Relaxed crystal structures

NbFeSb (P63mc), relaxed in r2SCAN:
{"group": "P6_3mc", "cell": {"a": 4.257, "c": 6.609}, "sites": [["Nb", "2a", 0, 0, 0], ["Sb", "2b", "1/3", "2/3", 0.243], ["Fe", "2b", "1/3", "2/3", 0.6278]]}

NbFeSb (P63mc), no spin, relaxed in r2SCAN:
{"group": "P6_3mc", "cell": {"a": 4.19, "c": 6.741}, "sites": [["Nb", "2a", 0, 0, 0], ["Sb", "2b", "1/3", "2/3", 0.2401], ["Fe", "2b", "1/3", "2/3", 0.6115]]}
